Relaxed crystal structures

ZrB (Fm-3m), relaxed in r2SCAN+rVV10:
{"group": "Fm-3m", "cell": {"a": 4.905}, "sites": [["Zr", "4a", 0, 0, 0], ["B", "4b", 0.5, 0.5, 0.5]]}

ZrGe (Fm-3m), relaxed in r2SCAN+rVV10:
{"group": "Fm-3m", "cell": {"a": 5.456}, "sites": [["Zr", "4a", 0, 0, 0], ["Ge", "4b", 0.5, 0.5, 0.5]]}

ZrSi (Fm-3m), relaxed in r2SCAN+rVV10:
{"group": "Fm-3m", "cell": {"a": 5.392}, "sites": [["Zr", "4a", 0, 0, 0], ["Si", "4b", 0.5, 0.5, 0.5]]}
